Relaxed crystal structures

Bi2ScGaO6 (Pm), relaxed in r2SCAN+rVV10:
{"group": "Pm", "cell": {"a": 5.48, "b": 5.425, "c": 4.623, "beta": 87.07}, "sites": [["Bi", "1a", 0, 0, 0], ["Bi", "1b", 0.5138, 0.5, -0.0172], ["Ga", "1a", 0.5735, 0, 0.5674], ["Sc", "1b", 0.0756, 0.5, 0.5617], ["O", "1a", 0.616, 0, 0.1704], ["O", "1b", 0.1069, 0.5, 0.1368], ["O", "2c", 0.3422, 0.25, 0.681], ["O", "2c", 0.8242, 0.2378, 0.6908]]}

Bi2ScGaO6 (R3), relaxed in r2SCAN+rVV10:
{"group": "R3", "cell": {"a": 5.62, "c": 13.981}, "sites": [["Bi", "3a", 0, 0, 0], ["Bi", "3a", 0, 0, 0.5001], ["Sc", "3a", 0, 0, 0.2216], ["Ga", "3a", 0, 0, 0.7195], ["O", "9b", 0.1032, 0.345, 0.7843], ["O", "9b", 0.1088, 0.7472, 0.2881]]}

Bi2ScGaO6 (Cm), relaxed in r2SCAN+rVV10:
{"group": "Cm", "cell": {"a": 9.866, "b": 5.637, "c": 5.852, "beta": 125.57}, "sites": [["Bi", "2a", 0, 0, 0], ["Bi", "2a", 0.5361, 0, 0.5023], ["Ga", "2a", 0.2982, 0, 0.8692], ["Sc", "2a", 0.8054, 0, 0.3576], ["O", "2a", 0.0625, 0, 0.695], ["O", "2a", 0.5554, 0, 0.146], ["O", "4b", 0.3055, 0.2655, 0.6669], ["O", "4b", 0.3386, 0.2359, 0.169]]}

Bi2ZnTiO6 (P1), relaxed in r2SCAN+rVV10:
{"group": "P1", "cell": {"a": 5.356, "b": 5.374, "c": 5.913, "alpha": 63.36, "beta": 65.52, "gamma": 91.12}, "sites": [["Bi", "1a", 0, 0.0053, 0], ["Bi", "1a", 0.481, 0.4616, 0.9993], ["Zn", "1a", 0.1772, 0.727, 0.5496], ["Ti", "1a", 0.6621, 0.1833, 0.5905], ["O", "1a", 0.3416, 0.9797, 0.1443], ["O", "1a", 0.8291, 0.3549, 0.21], ["O", "1a", 0.8428, 0.3993, 0.6985], ["O", "1a", 0.8416, 0.8944, 0.7105], ["O", "1a", 0.3538, 0.3977, 0.6913], ["O", "1a", 0.3411, 0.893, 0.7197]]}

Bi2GaAlO6 (R3), relaxed in r2SCAN+rVV10:
{"group": "R3", "cell": {"a": 5.436, "c": 13.454}, "sites": [["Bi", "3a", 0, 0, 0], ["Bi", "3a", 0, 0, 0.4989], ["Ga", "3a", 0, 0, 0.226], ["Al", "3a", 0, 0, 0.7235], ["O", "9b", 0.1194, 0.3408, 0.7924], ["O", "9b", 0.1249, 0.7711, 0.2953]]}
